Relaxed structures from a DFT study of an O vacancy near the interface of amorphous HfO2 on amorphous InGaZnO4

They can include metastable forms and reference structures, such as a clean host or a free molecule. Learned potentials proposed many of the starting structures, and made any amorphous part.

A periodic cell (Ga20Hf40In20O159Zn20), relaxed in HSE06:
259
Lattice="11 0 0 0 11 0 0 0 26.3517" pbc="T T T"
O 7.802 1.056 0.086
O 5.996 8.416 0.116
In 1.677 9.329 0.232
O 4.336 5.73 0.414
O 5.127 0.093 0.486
Ga 0.845 4.338 0.721
O 3.387 8.292 0.659
In 9.453 2.169 0.865
O 10.354 5.606 0.872
Zn 5.205 2.023 1.014
O 0.165 7.976 1.121
O 7.6 9.776 1.534
Zn 6.936 7.503 1.581
O 7.142 5.425 1.69
In 4.792 9.571 1.821
In 9.663 9.567 1.842
In 1.857 1.026 1.919
O 0.716 10.294 1.859
O 0.799 2.871 2.026
O 1.814 5.396 1.964
Zn 7.229 0.583 2.111
In 3.591 6.626 2.149
O 3.62 2.139 2.217
Ga 8.963 5.508 2.203
O 8.744 7.448 2.296
O 6.561 2.415 2.424
Ga 0.613 6.778 2.459
O 9.224 0.857 2.617
O 9.195 3.662 2.62
O 5.308 7.749 2.772
Zn 2.879 3.773 2.871
Zn 6.15 4.232 2.916
O 3.167 10.418 2.876
O 1.944 7.824 3.134
O 4.448 4.926 3.44
O 5.812 10.825 3.445
O 10.422 5.93 3.615
Ga 1.577 9.597 3.607
Zn 4.212 0.932 3.719
In 0.063 3.871 3.786
Zn 8.081 2.501 3.878
O 10.251 9.301 3.919
O 1.188 0.551 4.117
In 10.114 0.398 4.532
O 7.637 5.987 4.529
In 9.06 7.603 4.48
O 1.954 4.035 4.579
In 5.757 7.204 4.725
Ga 6.75 10.376 4.929
O 3.649 6.915 5.017
O 7.235 8.649 5.027
O 10.119 2.614 5.118
O 6.696 3.324 5.08
O 8.082 0.685 5.235
O 3.725 1.664 5.412
In 3.643 4.884 5.458
O 1.873 9.32 5.55
Ga 7.219 4.857 5.932
In 1.957 0.641 6.088
Zn 5.35 2.212 6.154
O 5.641 5.739 6.318
Ga 2.948 8.011 6.27
O 9.931 7.501 6.408
O 5.958 0.045 6.482
O 10.809 10.874 6.455
Zn 0.188 8.955 6.662
Ga 10.56 2.965 6.869
O 4.647 8.565 6.874
Ga 7.703 0.979 7.092
O 10.994 4.711 7.167
O 3.405 4.341 7.413
O 8.284 4.932 7.433
Ga 9.759 6.063 7.501
O 0.961 1.937 7.577
O 2.015 7.169 7.636
Ga 4.752 10.239 7.614
O 6.471 2.254 7.73
O 3.024 10.834 7.723
O 9.158 2.146 7.761
Zn 1.699 5.201 7.839
Zn 5.509 7.031 7.765
O 8.375 10.604 8.123
In 10.345 0.386 8.464
O 0.496 9.529 8.682
O 7.01 7.449 8.891
In 7.838 3.432 9.011
Zn 2.093 2.027 9.102
Ga 4.153 4.511 9.177
O 10.175 6.63 9.226
O 4.433 6.453 9.271
Ga 2.438 9.803 9.286
O 5.414 10.492 9.338
In 7.534 9.298 9.411
Zn 5.567 1.577 9.455
O 3.915 2.64 9.486
Ga 2.737 7.296 9.505
O 6.051 4.429 9.707
O 2.261 5.322 9.749
Ga 10.818 8.298 9.891
O 2.295 0.336 10.316
O 7.309 1.883 10.336
O 10.161 0.84 10.451
O 9.238 3.91 10.497
In 6.355 6.316 10.525
O 9.313 8.978 10.639
Ga 9.697 5.66 10.745
O 1.408 2.735 10.866
O 1.288 7.79 10.858
O 6.975 9.844 11.337
Ga 1.726 4.485 11.38
Ga 5.232 10.433 11.354
Zn 0.746 0.522 11.545
In 8.417 0.462 11.464
O 8.217 6.372 11.547
O 5.205 1.252 11.644
In 3.315 2.014 11.571
O 3.546 4.167 11.814
O 0.101 5.244 11.849
Zn 6.524 2.754 12.038
O 5.049 6.809 12.017
In 9.9 3.137 12.391
Ga 1.154 8.222 12.738
In 8.776 8.449 12.663
O 4.377 9.557 12.657
O 0.641 9.942 12.656
Ga 4.522 5.288 12.827
O 8.094 2.001 12.969
O 6.148 4.334 13.098
O 0.006 1.589 13.188
O 10.526 7.449 13.302
O 8.687 10.481 13.297
O 2.865 1.048 13.353
O 2.109 6.778 13.446
Zn 5.567 8.176 13.375
O 1.407 3.959 13.485
Zn 7.744 5.722 13.533
O 7.33 7.61 13.767
O 9.493 4.57 13.879
Hf 0.338 5.663 14.056
Zn 10.605 10.739 14.069
Zn 3.323 10.287 14.171
Hf 1.639 2.207 14.405
O 4.253 5.497 14.647
Hf 7.836 0.901 14.816
O 1.977 8.9 14.892
O 5.941 2.253 15.143
O 4.77 8.169 15.194
Hf 3.024 7.153 15.303
Hf 5.643 4.213 15.359
O 7.339 5.165 15.482
O 0.974 0.338 15.625
O 9.373 10.953 15.657
O 8.809 2.402 15.794
O 3.174 2.708 15.791
O 1.699 5.613 15.816
O 10.262 6.027 15.802
O 6.489 10.824 15.809
O 0.47 2.858 15.899
O 3.928 10.627 16.04
Hf 9.129 4.389 16.122
Hf 4.72 1.335 16.518
Hf 5.716 9.155 16.695
Hf 10.395 1.312 16.781
Hf 1.224 9.632 16.771
O 7.41 8.131 16.973
O 10.721 8.226 17.147
O 2.328 7.796 17.183
O 5.452 4.345 17.324
Hf 1.891 3.415 17.384
Hf 0.563 6.371 17.396
O 10.843 4.309 17.602
O 4.973 7.447 17.841
O 8.269 4.754 17.889
O 10.536 10.597 17.968
O 5.914 1.51 18.1
Hf 8.976 8.814 18.137
Hf 6.658 6.211 18.15
O 3.514 2.346 18.267
O 2.35 10.259 18.256
O 1.079 1.881 18.355
O 9.363 2.007 18.392
O 2.074 5.18 18.531
O 5.136 9.913 18.586
O 7.97 10.46 18.668
Hf 3.517 8.515 19.006
Hf 5.245 3.28 19.167
O 8.059 7.252 19.201
Hf 9.775 3.861 19.286
O 10.559 6.117 19.288
Hf 2.558 0.854 19.618
Hf 9.583 0.465 19.707
O 5.756 5.391 19.693
O 1.632 7.811 19.717
Hf 6.272 0.24 19.787
O 9.931 8.857 20.013
O 6.835 2.61 20.215
Hf 1.341 5.792 20.349
O 4.543 1.287 20.372
O 8.576 4.856 20.503
O 0.468 0.218 20.597
O 0.423 4.016 20.642
O 2.936 9.969 20.601
O 4.22 7.636 20.674
O 9.637 2.28 20.828
O 4.155 3.851 20.784
Hf 9.224 6.767 20.861
O 8.041 0.218 21.015
Hf 0.748 9.153 21.037
O 2.248 2.014 21.314
O 5.948 9.911 21.481
Hf 4.63 5.742 21.585
O 0.119 7.01 21.747
Hf 7.569 3.603 21.787
Hf 0.366 2.257 21.862
O 7.89 7.828 21.905
O 2.504 5.935 21.967
Hf 4.129 9.235 22.244
Hf 4.103 2.345 22.297
O 6.458 5.229 22.277
Hf 7.845 9.783 22.435
O 2.026 8.695 22.593
O 10.027 9.581 22.575
O 3.989 0.24 22.836
O 6.134 2.462 22.895
O 8.876 5.546 22.864
O 5.04 7.397 23.098
O 4.098 4.292 23.199
O 8.672 2.878 23.336
Hf 1.491 6.959 23.425
O 0.57 0.827 23.451
O 0.366 3.403 23.522
Hf 7.214 6.709 23.558
O 8.456 0.097 24.058
O 7.206 8.75 24.145
O 3.214 2.124 24.286
Hf 9.648 4.42 24.379
Hf 10.358 10.431 24.378
O 3.91 9.277 24.496
O 6.066 0.312 24.582
Hf 7.245 2.004 24.596
O 0.053 6.035 24.584
O 2.914 6.347 24.688
Hf 4.073 0.248 24.858
O 5.854 5.843 24.882
O 0.568 8.648 24.893
Hf 1.16 2.069 24.998
Hf 3.95 4.362 25.157
O 8.468 6.341 25.253
Hf 4.543 7.433 25.291
O 8.203 3.594 25.671
O 5.514 3.082 25.751
Hf 7.227 10.028 25.798
O 10.742 0.817 25.919
Hf 10.122 7.283 25.858
O 9.264 9.252 25.915
O 10.714 3.333 25.951
O 2.22 3.698 26
O 2.331 0.388 26.12
Zn 6.79 4.819 26.245

A periodic cell (Ga20Hf40In20O160Zn20), relaxed in r2SCAN:
260
Lattice="11 0 0 0 11 0 0 0 26.3517" pbc="T T T"
O 6.049 8.444 0.042
O 7.851 1.085 0.068
In 1.728 9.35 0.208
O 5.141 0.135 0.47
O 4.348 5.762 0.451
Ga 0.904 4.345 0.75
O 3.424 8.296 0.696
In 9.531 2.201 0.893
O 10.412 5.633 0.933
Zn 5.228 2.055 1.03
O 0.225 8.011 1.08
Zn 7.035 7.567 1.511
O 7.614 9.8 1.508
O 7.189 5.462 1.688
In 4.829 9.606 1.815
In 9.697 9.632 1.829
O 0.748 10.333 1.825
In 1.906 1.057 1.936
O 0.747 2.847 2.007
O 1.853 5.369 2.033
Zn 7.286 0.642 2.065
O 3.67 2.152 2.264
Ga 8.985 5.521 2.261
In 3.639 6.656 2.277
O 8.83 7.493 2.261
O 6.616 2.472 2.405
Ga 0.618 6.77 2.407
O 9.295 0.803 2.553
O 9.207 3.665 2.685
O 5.453 7.793 2.678
Zn 6.141 4.279 2.876
O 3.182 10.415 2.897
Zn 2.998 3.771 3.004
O 1.881 7.85 3.154
O 5.857 10.88 3.36
O 4.488 4.941 3.477
O 10.456 5.956 3.643
Ga 1.516 9.63 3.573
Zn 4.24 0.905 3.775
In 0.13 3.9 3.793
Zn 8.011 2.596 3.936
O 10.357 9.357 3.94
O 1.211 0.609 4.111
In 10.154 0.497 4.527
O 7.739 6.019 4.51
In 9.177 7.632 4.465
O 2.007 4.032 4.659
O 3.804 7.074 4.651
In 5.909 7.295 4.651
Ga 6.847 10.446 4.809
O 7.394 8.739 4.945
O 8.133 0.811 5.147
O 6.669 3.394 5.147
O 10.214 2.675 5.176
O 3.78 1.498 5.493
O 1.857 9.366 5.54
In 3.502 5.17 5.601
Ga 7.206 4.948 5.931
Ga 3.004 8.034 5.971
In 1.977 0.655 6.117
Zn 5.141 2.567 6.306
O 5.674 5.929 6.275
O 6.056 0.033 6.358
O 9.978 7.516 6.453
O 10.858 10.905 6.487
Zn 0.177 8.999 6.598
O 4.632 8.583 6.731
Ga 10.637 3.022 6.922
O 2.376 6.587 6.922
Ga 7.651 0.986 7.022
O 4.022 3.965 7.225
O 0.078 4.729 7.403
O 8.302 4.961 7.436
Ga 4.815 10.261 7.443
Ga 9.782 6.07 7.529
O 0.991 1.941 7.64
O 9.187 2.155 7.731
O 6.457 2.236 7.759
Zn 5.37 7.119 7.774
O 3.076 10.78 7.756
O 8.443 10.593 7.992
Zn 1.568 5.597 8.315
In 10.343 0.404 8.483
O 0.677 9.381 8.669
O 6.981 7.382 8.823
In 7.89 3.373 8.94
Ga 4.483 4.326 8.981
O 5.657 10.449 9.058
Zn 2.026 2.187 9.185
O 4.448 6.213 9.22
In 7.559 9.264 9.248
O 10.367 6.607 9.265
Ga 2.399 9.945 9.286
Zn 5.52 1.413 9.445
O 3.903 2.641 9.551
O 6.187 4.341 9.891
Ga 10.957 8.289 10.009
O 3.737 8.848 9.967
O 2.18 5.506 10.106
O 2.087 0.396 10.323
O 7.22 1.897 10.332
O 9.97 0.802 10.465
O 9.161 3.917 10.518
In 6.351 6.346 10.517
Ga 3.191 7.093 10.517
O 9.343 8.931 10.543
Ga 9.689 5.657 10.738
O 1.33 2.736 10.942
O 1.459 8.002 11.046
Ga 4.976 9.978 11.073
O 6.82 9.509 11.214
In 8.131 0.405 11.43
O 5.036 0.813 11.357
O 8.202 6.402 11.52
Zn 0.566 0.549 11.579
In 3.318 1.878 11.595
Ga 1.675 4.413 11.611
Zn 6.624 3.078 11.786
O 4.647 6.756 11.805
O 0.001 5.222 11.926
O 3.491 3.99 12.035
In 9.773 3.132 12.414
In 8.68 8.43 12.541
O 0.29 9.941 12.637
O 4.298 9.443 12.73
O 7.893 2.036 12.941
Ga 4.467 5.241 12.854
O 6.173 4.473 13.039
Ga 1.09 8.33 12.955
O 10.813 1.567 13.219
O 10.434 7.455 13.34
O 8.354 10.455 13.251
O 2.692 1.011 13.363
O 2.057 6.701 13.42
Zn 5.556 8.283 13.478
O 1.265 3.928 13.567
Zn 7.768 5.716 13.621
O 7.225 7.554 13.695
O 9.411 4.559 13.942
Zn 10.28 10.732 14.038
Hf 0.254 5.691 14.094
Zn 3.325 10.31 14.144
Hf 1.462 2.142 14.456
Hf 7.522 0.938 14.747
O 4.286 5.531 14.671
O 1.895 8.859 14.732
O 5.717 2.265 15.112
Hf 3.006 7.139 15.264
O 4.74 8.211 15.291
Hf 5.662 4.236 15.411
O 0.727 0.336 15.554
O 7.357 5.164 15.569
O 9.036 10.895 15.608
O 6.121 10.831 15.747
O 8.53 2.374 15.757
O 2.938 2.645 15.834
O 1.671 5.653 15.823
O 0.172 2.847 15.919
O 10.219 6.025 15.865
O 3.413 10.711 16.058
Hf 9.188 4.301 16.175
Hf 4.537 1.279 16.528
Hf 10.115 1.215 16.674
Hf 1.332 9.736 16.716
Hf 5.819 9.058 16.783
O 7.513 8.104 16.913
O 2.41 7.861 17.131
O 10.808 8.283 17.115
O 5.399 4.326 17.34
Hf 1.779 3.388 17.446
Hf 0.591 6.425 17.426
O 10.87 4.358 17.65
O 8.29 4.678 17.93
O 5.074 7.424 17.911
O 10.5 10.617 17.904
O 5.846 1.495 18.047
Hf 9.044 8.814 18.124
Hf 6.729 6.145 18.193
O 3.465 2.322 18.271
O 2.276 10.278 18.342
O 9.319 2.022 18.351
O 1.019 1.944 18.533
O 2.102 5.179 18.543
O 5.106 9.936 18.542
O 7.956 10.439 18.604
Hf 3.539 8.521 19.024
Hf 5.206 3.243 19.163
O 8.106 7.238 19.19
Hf 9.806 3.841 19.313
O 10.578 6.152 19.307
Hf 9.636 0.465 19.682
Hf 2.543 0.866 19.669
O 5.823 5.327 19.722
O 1.655 7.804 19.686
Hf 6.293 0.271 19.765
O 9.963 8.914 19.99
O 6.831 2.547 20.172
O 4.545 1.3 20.371
Hf 1.376 5.798 20.365
O 8.606 4.838 20.537
O 0.498 0.208 20.61
O 2.98 9.957 20.616
O 0.429 4.051 20.692
O 4.251 7.619 20.671
O 9.671 2.261 20.796
O 4.153 3.857 20.798
Hf 9.25 6.755 20.903
O 8.079 0.225 20.958
Hf 0.782 9.153 21.037
O 2.257 2.03 21.36
O 5.967 9.94 21.447
Hf 4.655 5.742 21.613
Hf 7.531 3.575 21.749
O 0.153 7.045 21.749
Hf 0.374 2.272 21.882
O 7.874 7.846 21.856
O 2.533 5.952 21.985
Hf 4.111 2.356 22.324
O 6.498 5.227 22.299
Hf 4.161 9.248 22.266
Hf 7.882 9.797 22.395
O 2.066 8.708 22.594
O 10.056 9.589 22.552
O 4.02 0.244 22.838
O 6.145 2.45 22.879
O 8.944 5.671 22.878
O 5.077 7.418 23.111
O 4.137 4.31 23.225
O 8.69 2.93 23.281
O 0.607 0.843 23.445
O 0.393 3.431 23.524
Hf 1.512 6.985 23.453
Hf 7.234 6.746 23.572
O 8.498 0.147 24.016
O 7.282 8.783 24.11
O 3.24 2.134 24.284
Hf 9.68 4.448 24.359
Hf 10.386 10.45 24.361
O 3.908 9.291 24.527
O 6.101 0.327 24.566
Hf 7.288 2.02 24.589
O 0.076 6.052 24.607
O 2.929 6.353 24.698
Hf 4.102 0.267 24.873
O 5.872 5.853 24.897
O 0.595 8.658 24.861
Hf 1.191 2.089 25.01
Hf 4.001 4.383 25.197
O 8.468 6.359 25.293
Hf 4.551 7.437 25.343
O 8.244 3.616 25.643
O 5.558 3.086 25.75
Hf 7.266 10.054 25.776
O 10.765 0.843 25.899
O 10.753 3.387 25.941
Hf 10.14 7.308 25.87
O 9.297 9.285 25.896
O 2.276 3.689 26.032
O 2.361 0.427 26.118
Zn 6.867 4.864 26.242
